Relaxed structures from a DFT study of interstitial Co at the Lomer edge dislocation in Ge (Fd-3m)

They can include metastable forms and reference structures, such as a clean host or a free molecule. Learned potentials proposed many of the starting structures, and made any amorphous part.

The defect in the dipole's cell (CoGe560, net moment 1 μB), relaxed in r2SCAN:
561
Lattice="19.962 -20.1924 -2.0262 19.9653 20.1924 1.9898 0 0 16.0607" pbc="T T T"
Ge 37.48 -0.711 -0.069
Ge 33.374 -0.585 -0.054
Ge 20.045 -18.031 -0.025
Ge 22.152 -16.582 -0.022
Ge 18.19 -16.521 -0.014
Ge 24.504 -12.263 -0.017
Ge 16.585 -12.19 -0.009
Ge 20.518 -12.219 0.008
Ge 12.665 -12.086 -0.014
Ge 26.571 -10.851 -0.02
Ge 10.649 -10.764 -0.012
Ge 18.562 -10.775 -0.011
Ge 22.522 -10.785 -0.007
Ge 14.659 -10.749 -0.01
Ge 8.636 -6.769 -0.007
Ge 12.632 -6.763 -0.012
Ge 16.511 -6.596 -0.013
Ge 20.388 -6.48 -0.017
Ge 24.422 -6.444 -0.022
Ge 28.524 -6.351 -0.006
Ge 32.621 -6.364 -0.006
Ge 10.632 -5.469 -0.01
Ge 6.77 -5.26 -0.008
Ge 14.497 -5.257 -0.011
Ge 18.348 -5.047 -0.016
Ge 22.33 -5.027 -0.018
Ge 26.392 -4.96 -0.019
Ge 34.768 -5.034 0.012
Ge 30.558 -4.847 0.014
Ge 9.39 -1.308 -0.009
Ge 11.883 -1.307 -0.01
Ge 5.624 -0.818 -0.006
Ge 15.652 -0.817 -0.015
Ge 1.588 -0.735 -0.009
Ge 19.689 -0.742 -0.016
Ge 23.733 -0.692 -0.019
Ge 27.84 -0.557 -0.017
Ge 19.674 -19.435 1.991
Ge 22.333 -15.152 1.988
Ge 18.364 -15.11 1.993
Ge 20.406 -13.676 1.99
Ge 24.423 -13.737 1.984
Ge 16.522 -13.566 1.995
Ge 10.643 -9.428 1.998
Ge 14.654 -9.408 1.995
Ge 18.554 -9.379 1.994
Ge 26.561 -9.355 1.991
Ge 30.596 -9.365 1.99
Ge 22.514 -9.332 1.988
Ge 8.628 -8.103 1.999
Ge 12.648 -8.092 1.996
Ge 16.581 -7.965 1.995
Ge 20.486 -7.904 1.991
Ge 24.511 -7.9 1.988
Ge 28.569 -7.856 1.996
Ge 10.636 -4.169 1.999
Ge 6.861 -3.9 2
Ge 14.414 -3.896 1.997
Ge 18.168 -3.631 1.991
Ge 22.154 -3.593 1.988
Ge 26.269 -3.494 1.985
Ge 34.94 -3.518 1.978
Ge 30.602 -3.258 1.983
Ge 8.864 -2.595 1.999
Ge 12.409 -2.595 1.998
Ge 5.182 -2.215 2.002
Ge 16.093 -2.213 1.993
Ge 20.048 -2.149 1.991
Ge 24.072 -2.109 1.989
Ge 37.128 -2.105 1.966
Ge 28.242 -1.976 1.987
Ge 32.982 -1.983 1.974
Ge 8.269 1.97 2.002
Ge 13.017 1.97 1.995
Ge 4.1 2.115 2.004
Ge 17.191 2.113 1.991
Ge 21.215 2.157 1.988
Ge 25.168 2.219 1.986
Ge 36.076 2.238 1.971
Ge 28.849 2.6 1.98
Ge 32.401 2.593 1.983
Ge 10.643 3.234 1.999
Ge 6.299 3.495 2.002
Ge 14.99 3.492 1.995
Ge 19.108 3.6 1.992
Ge 23.093 3.641 1.988
Ge 26.845 3.906 1.982
Ge 34.394 3.914 1.976
Ge 30.627 4.168 1.978
Ge 8.619 7.817 2.004
Ge 12.673 7.815 1.999
Ge 16.759 7.914 1.994
Ge 20.773 7.919 1.988
Ge 24.674 7.981 1.982
Ge 28.611 8.092 1.975
Ge 10.642 9.318 2.003
Ge 14.684 9.331 1.997
Ge 18.758 9.367 1.991
Ge 22.698 9.403 1.984
Ge 26.603 9.419 1.98
Ge 24.721 13.592 1.981
Ge 16.815 13.724 2
Ge 20.825 13.739 1.97
Ge 22.88 15.148 1.98
Ge 18.869 15.209 1.964
Ge 20.045 -18.032 4.007
Ge 22.151 -16.582 3.997
Ge 18.19 -16.521 3.998
Ge 24.499 -12.27 3.988
Ge 16.584 -12.19 3.999
Ge 20.516 -12.221 3.973
Ge 12.663 -12.085 4.007
Ge 26.564 -10.862 3.988
Ge 10.647 -10.763 4.008
Ge 18.561 -10.776 3.998
Ge 22.519 -10.788 3.981
Ge 14.658 -10.749 4
Ge 8.641 -6.771 4.007
Ge 12.635 -6.764 4.005
Ge 16.513 -6.596 4.003
Ge 20.391 -6.479 3.997
Ge 24.429 -6.44 3.995
Ge 28.551 -6.322 3.99
Ge 32.652 -6.33 3.987
Ge 10.636 -5.469 4.007
Ge 6.776 -5.262 4.008
Ge 14.499 -5.257 4.004
Ge 18.351 -5.047 3.999
Ge 22.334 -5.026 3.996
Ge 26.402 -4.955 3.993
Ge 34.809 -4.974 3.984
Ge 30.603 -4.794 3.988
Ge 9.391 -1.308 4.006
Ge 11.884 -1.307 4.006
Ge 5.625 -0.819 4.012
Ge 15.651 -0.817 4.001
Ge 1.594 -0.741 4.014
Ge 19.688 -0.743 3.999
Ge 23.732 -0.691 3.996
Ge 37.482 -0.691 3.981
Ge 27.839 -0.556 3.992
Ge 33.398 -0.562 3.985
Ge 7.856 0.556 4.01
Ge 13.422 0.556 4.003
Ge 3.751 0.699 4.014
Ge 17.53 0.696 3.999
Ge 21.574 0.749 3.996
Ge 25.61 0.822 3.994
Ge 35.625 0.839 3.984
Ge 29.373 1.311 3.989
Ge 31.866 1.305 3.988
Ge 10.645 4.768 4.006
Ge 6.431 4.954 4.01
Ge 14.86 4.952 4.003
Ge 18.928 5.033 3.999
Ge 22.909 5.059 3.995
Ge 26.755 5.269 3.992
Ge 34.481 5.276 3.986
Ge 30.622 5.471 3.988
Ge 8.589 6.296 4.007
Ge 12.698 6.296 4.005
Ge 16.834 6.447 4.002
Ge 20.869 6.493 3.997
Ge 24.741 6.615 3.995
Ge 28.623 6.77 3.991
Ge 32.613 6.779 3.986
Ge 14.684 10.833 4.006
Ge 18.759 10.817 4.001
Ge 22.686 10.81 3.986
Ge 26.594 10.761 3.99
Ge 24.667 12.215 3.989
Ge 12.653 12.326 4.021
Ge 16.755 12.258 4.005
Ge 20.749 12.295 3.985
Ge 19.085 16.605 3.998
Ge 23.07 16.559 3.994
Ge 21.193 18.048 3.991
Ge 18.435 -15.023 5.941
Ge 19.675 -19.42 6.034
Ge 22.353 -15.136 5.996
Ge 24.437 -13.729 5.996
Ge 16.531 -13.56 6.004
Ge 20.456 -13.624 5.973
Ge 10.643 -9.423 6.014
Ge 14.659 -9.413 6.01
Ge 18.559 -9.383 6.006
Ge 22.503 -9.352 5.998
Ge 26.558 -9.359 5.99
Ge 30.594 -9.366 5.985
Ge 8.627 -8.099 6.017
Ge 12.652 -8.094 6.013
Ge 16.583 -7.968 6.009
Ge 20.487 -7.907 6.003
Ge 24.502 -7.912 5.997
Ge 28.566 -7.859 5.982
Ge 10.636 -4.169 6.015
Ge 6.861 -3.9 6.016
Ge 14.413 -3.897 6.013
Ge 18.168 -3.632 6.007
Ge 22.153 -3.594 6.003
Ge 26.268 -3.494 5.999
Ge 34.939 -3.519 5.992
Ge 30.601 -3.258 5.993
Ge 8.864 -2.595 6.014
Ge 12.409 -2.596 6.014
Ge 5.182 -2.215 6.021
Ge 16.093 -2.213 6.009
Ge 20.047 -2.15 6.006
Ge 24.071 -2.11 6.003
Ge 37.128 -2.106 5.997
Ge 28.242 -1.976 5.997
Ge 32.982 -1.984 5.995
Ge 8.269 1.97 6.018
Ge 13.016 1.97 6.011
Ge 4.1 2.115 6.024
Ge 17.191 2.113 6.007
Ge 21.215 2.157 6.004
Ge 25.167 2.22 6.002
Ge 36.076 2.238 5.997
Ge 28.849 2.6 5.998
Ge 32.401 2.593 5.993
Ge 10.643 3.233 6.014
Ge 6.298 3.495 6.018
Ge 14.99 3.491 6.011
Ge 19.108 3.6 6.007
Ge 23.093 3.641 6.004
Ge 26.845 3.905 6
Ge 34.394 3.915 5.996
Ge 30.627 4.168 5.998
Ge 8.614 7.809 6.014
Ge 12.673 7.812 6.012
Ge 16.761 7.913 6.01
Ge 20.776 7.919 6.005
Ge 24.668 7.989 6.004
Ge 28.608 8.094 6.005
Ge 10.637 9.305 6.013
Ge 14.687 9.329 6.011
Ge 18.763 9.364 6.008
Ge 22.69 9.417 6.004
Ge 26.601 9.423 6.003
Ge 24.73 13.587 5.999
Ge 16.825 13.73 6.01
Ge 20.851 13.71 6.006
Ge 22.892 15.141 6.003
Ge 18.906 15.163 6.007
Ge 18.325 -16.394 7.931
Ge 20.106 -17.992 8.026
Ge 22.191 -16.56 8.006
Ge 24.505 -12.264 8.005
Ge 16.596 -12.194 8.014
Ge 20.511 -12.235 8.008
Ge 12.667 -12.08 8.019
Ge 26.57 -10.852 8.003
Ge 10.65 -10.76 8.022
Ge 14.667 -10.753 8.017
Ge 18.567 -10.775 8.013
Ge 22.515 -10.796 8.007
Ge 8.636 -6.768 8.024
Ge 12.634 -6.764 8.02
Ge 16.512 -6.599 8.017
Ge 20.388 -6.483 8.012
Ge 24.419 -6.45 8.005
Ge 28.522 -6.353 7.984
Ge 32.62 -6.365 7.979
Ge 10.633 -5.469 8.022
Ge 6.77 -5.259 8.025
Ge 14.499 -5.258 8.02
Ge 18.349 -5.049 8.014
Ge 22.329 -5.029 8.01
Ge 26.389 -4.963 8.001
Ge 34.767 -5.034 7.957
Ge 30.557 -4.85 7.96
Ge 9.39 -1.308 8.022
Ge 11.883 -1.307 8.022
Ge 5.625 -0.818 8.029
Ge 15.651 -0.817 8.016
Ge 1.587 -0.736 8.039
Ge 19.689 -0.743 8.014
Ge 23.733 -0.692 8.01
Ge 37.479 -0.709 8.03
Ge 27.84 -0.557 8.001
Ge 33.372 -0.586 8.023
Ge 7.857 0.557 8.026
Ge 13.422 0.555 8.018
Ge 3.752 0.702 8.035
Ge 17.531 0.696 8.014
Ge 21.576 0.748 8.011
Ge 25.613 0.82 8.008
Ge 35.647 0.848 8.022
Ge 29.378 1.309 8.007
Ge 31.868 1.297 7.994
Ge 10.649 4.768 8.021
Ge 6.441 4.959 8.023
Ge 14.863 4.952 8.019
Ge 18.932 5.033 8.015
Ge 22.915 5.057 8.013
Ge 26.766 5.261 8.012
Ge 34.494 5.266 8.01
Ge 30.643 5.453 8.018
Ge 8.596 6.298 8.022
Ge 12.701 6.296 8.02
Ge 16.836 6.447 8.018
Ge 20.873 6.491 8.015
Ge 24.75 6.609 8.01
Ge 28.64 6.756 8.015
Ge 32.626 6.774 8.006
Ge 14.683 10.832 8.017
Ge 18.758 10.817 8.015
Ge 22.684 10.813 8.018
Ge 26.591 10.768 8.01
Ge 24.664 12.22 8.012
Ge 12.653 12.326 8.005
Ge 16.754 12.258 8.013
Ge 20.747 12.297 8.026
Ge 19.085 16.604 8.018
Ge 23.07 16.56 8.013
Ge 21.193 18.049 8.017
Ge 34.868 -3.594 9.947
Ge 32.801 -2.179 9.885
Ge 36.279 2.399 9.894
Ge 19.6 -19.362 10.023
Ge 18.412 -15.077 10.023
Ge 22.358 -15.132 10.019
Ge 20.433 -13.651 10.02
Ge 24.44 -13.724 10.015
Ge 16.547 -13.56 10.025
Ge 10.645 -9.423 10.029
Ge 14.661 -9.414 10.026
Ge 18.56 -9.386 10.023
Ge 22.505 -9.351 10.017
Ge 26.561 -9.353 10.012
Ge 30.595 -9.359 10.008
Ge 8.628 -8.1 10.031
Ge 12.654 -8.095 10.027
Ge 16.585 -7.969 10.025
Ge 20.488 -7.908 10.02
Ge 24.503 -7.911 10.014
Ge 28.569 -7.849 10.008
Ge 10.63 -4.168 10.03
Ge 6.85 -3.896 10.033
Ge 14.412 -3.897 10.027
Ge 18.165 -3.633 10.022
Ge 22.147 -3.596 10.018
Ge 26.25 -3.505 10.011
Ge 30.499 -3.351 9.959
Ge 8.857 -2.592 10.03
Ge 12.406 -2.597 10.029
Ge 5.168 -2.21 10.039
Ge 16.091 -2.214 10.024
Ge 20.044 -2.151 10.021
Ge 24.064 -2.113 10.017
Ge 28.215 -1.99 10.001
Ge 8.281 1.973 10.032
Ge 13.02 1.97 10.026
Ge 4.127 2.128 10.036
Ge 17.196 2.113 10.022
Ge 21.224 2.156 10.02
Ge 25.186 2.214 10.019
Ge 32.464 2.54 10.012
Ge 28.886 2.588 10.026
Ge 10.649 3.235 10.029
Ge 6.316 3.502 10.031
Ge 14.994 3.491 10.027
Ge 19.114 3.599 10.023
Ge 23.106 3.637 10.02
Ge 26.872 3.893 10.021
Ge 34.438 3.903 10.029
Ge 30.686 4.135 10.027
Ge 8.619 7.817 10.028
Ge 12.672 7.815 10.027
Ge 16.759 7.914 10.025
Ge 20.773 7.92 10.021
Ge 24.674 7.983 10.017
Ge 28.61 8.098 10.016
Ge 10.642 9.317 10.026
Ge 14.684 9.331 10.025
Ge 18.758 9.367 10.025
Ge 22.697 9.404 10.018
Ge 26.602 9.422 10.016
Ge 24.72 13.594 10.02
Ge 16.815 13.724 10.019
Ge 20.825 13.741 10.043
Ge 22.879 15.151 10.027
Ge 36.95 -2.069 10.071
Ge 18.868 15.21 10.051
Ge 20.108 -17.99 12.019
Ge 22.192 -16.559 12.032
Ge 24.506 -12.263 12.026
Ge 16.596 -12.194 12.036
Ge 20.512 -12.235 12.033
Ge 12.667 -12.08 12.035
Ge 26.571 -10.851 12.023
Ge 10.65 -10.76 12.036
Ge 14.667 -10.753 12.034
Ge 18.568 -10.775 12.034
Ge 22.515 -10.796 12.027
Ge 8.637 -6.768 12.038
Ge 12.634 -6.764 12.035
Ge 16.513 -6.599 12.033
Ge 20.388 -6.483 12.028
Ge 24.42 -6.449 12.024
Ge 28.53 -6.339 12.02
Ge 32.628 -6.349 12.017
Ge 10.633 -5.47 12.037
Ge 6.771 -5.26 12.039
Ge 14.499 -5.258 12.035
Ge 18.349 -5.049 12.03
Ge 22.329 -5.029 12.027
Ge 26.389 -4.962 12.022
Ge 34.762 -4.986 12.015
Ge 30.568 -4.825 12.018
Ge 9.392 -1.306 12.037
Ge 11.884 -1.308 12.036
Ge 33.019 -0.992 12.014
Ge 5.625 -0.81 12.043
Ge 15.652 -0.817 12.031
Ge 35.473 -0.835 12.014
Co 37.721 -0.766 12.007
Ge 1.566 -0.663 12.046
Ge 19.691 -0.742 12.029
Ge 23.74 -0.695 12.026
Ge 27.862 -0.572 12.021
Ge 7.862 0.561 12.041
Ge 13.423 0.555 12.033
Ge 3.764 0.72 12.045
Ge 17.533 0.695 12.029
Ge 21.581 0.747 12.026
Ge 25.628 0.811 12.024
Ge 31.963 1.224 12.017
Ge 29.433 1.272 12.017
Ge 36.559 1.304 12.016
Ge 10.65 4.77 12.037
Ge 6.444 4.962 12.04
Ge 14.863 4.953 12.033
Ge 18.932 5.033 12.029
Ge 22.916 5.056 12.026
Ge 26.766 5.264 12.021
Ge 34.501 5.288 12.016
Ge 30.644 5.461 12.018
Ge 8.598 6.303 12.038
Ge 12.701 6.299 12.035
Ge 16.836 6.448 12.032
Ge 20.873 6.49 12.028
Ge 24.749 6.609 12.023
Ge 28.639 6.759 12.02
Ge 32.625 6.783 12.017
Ge 14.678 10.834 12.032
Ge 18.75 10.822 12.032
Ge 22.689 10.803 12.025
Ge 26.593 10.767 12.023
Ge 24.664 12.216 12.024
Ge 12.652 12.335 12.03
Ge 16.741 12.264 12.033
Ge 20.753 12.282 12.029
Ge 23.043 16.574 12.036
Ge 18.327 -16.391 12.115
Ge 19.011 16.67 12.092
Ge 21.164 18.077 12.054
Ge 19.676 -19.42 14.009
Ge 22.356 -15.134 14.043
Ge 24.44 -13.726 14.036
Ge 16.531 -13.56 14.047
Ge 10.643 -9.423 14.044
Ge 14.659 -9.413 14.041
Ge 18.559 -9.383 14.041
Ge 22.504 -9.351 14.036
Ge 26.562 -9.352 14.032
Ge 30.596 -9.358 14.029
Ge 8.627 -8.101 14.045
Ge 12.652 -8.094 14.042
Ge 16.584 -7.968 14.041
Ge 20.488 -7.907 14.038
Ge 24.503 -7.911 14.033
Ge 28.57 -7.848 14.032
Ge 10.629 -4.168 14.044
Ge 6.85 -3.896 14.045
Ge 14.411 -3.897 14.042
Ge 18.165 -3.632 14.036
Ge 22.147 -3.595 14.034
Ge 26.252 -3.503 14.032
Ge 8.857 -2.593 14.043
Ge 12.405 -2.597 14.044
Ge 5.168 -2.211 14.046
Ge 16.09 -2.214 14.039
Ge 20.044 -2.15 14.037
Ge 24.064 -2.113 14.035
Ge 36.952 -2.07 13.952
Ge 28.216 -1.989 14.042
Ge 8.282 1.973 14.049
Ge 13.02 1.971 14.041
Ge 17.195 2.113 14.037
Ge 21.224 2.156 14.033
Ge 25.186 2.214 14.029
Ge 32.463 2.539 14.024
Ge 28.886 2.586 14.01
Ge 10.649 3.236 14.046
Ge 14.994 3.492 14.041
Ge 19.114 3.599 14.037
Ge 23.106 3.637 14.033
Ge 26.873 3.892 14.02
Ge 34.437 3.902 14.003
Ge 30.685 4.133 14.008
Ge 8.619 7.818 14.047
Ge 12.672 7.816 14.043
Ge 16.758 7.915 14.04
Ge 20.773 7.919 14.035
Ge 24.673 7.983 14.03
Ge 28.611 8.097 14.025
Ge 10.641 9.319 14.045
Ge 14.683 9.333 14.042
Ge 18.757 9.366 14.038
Ge 22.696 9.405 14.032
Ge 26.602 9.422 14.028
Ge 24.723 13.591 14.03
Ge 16.797 13.734 14.04
Ge 20.841 13.714 14.036
Ge 22.882 15.143 14.034
Ge 18.883 15.158 14.037
Ge 18.437 -15.021 14.106
Ge 20.458 -13.622 14.068
Ge 34.869 -3.594 14.084
Ge 30.5 -3.35 14.076
Ge 32.803 -2.177 14.144
Ge 4.129 2.13 14.053
Ge 36.281 2.401 14.138
Ge 6.318 3.504 14.051
Ge 13.422 0.555 16.048
Ge 17.531 0.696 16.045
Ge 21.576 0.749 16.042
Ge 25.613 0.82 16.041
Ge 35.648 0.848 16.007
Ge 29.377 1.31 16.032
Ge 31.868 1.296 16.043
Ge 14.862 4.953 16.049
Ge 18.931 5.033 16.044
Ge 22.915 5.056 16.039
Ge 26.767 5.258 16.028
Ge 34.495 5.265 16.022
Ge 30.644 5.451 16.017
Ge 16.835 6.448 16.047
Ge 20.872 6.49 16.042
Ge 24.751 6.606 16.034
Ge 28.64 6.754 16.026
Ge 32.627 6.773 16.027
Ge 18.75 10.821 16.044
Ge 22.688 10.803 16.04
Ge 26.592 10.765 16.036
Ge 24.665 12.215 16.036
Ge 16.741 12.264 16.047
Ge 20.753 12.282 16.041
Ge 23.042 16.574 16.033
Ge 19.013 16.669 15.984
Ge 21.164 18.077 16.016
Ge 7.857 0.557 16.054
Ge 3.752 0.703 16.053
Ge 10.649 4.771 16.053
Ge 6.444 4.962 16.059
Ge 8.598 6.303 16.056
Ge 12.7 6.299 16.051
Ge 14.678 10.834 16.051
Ge 12.653 12.336 16.056
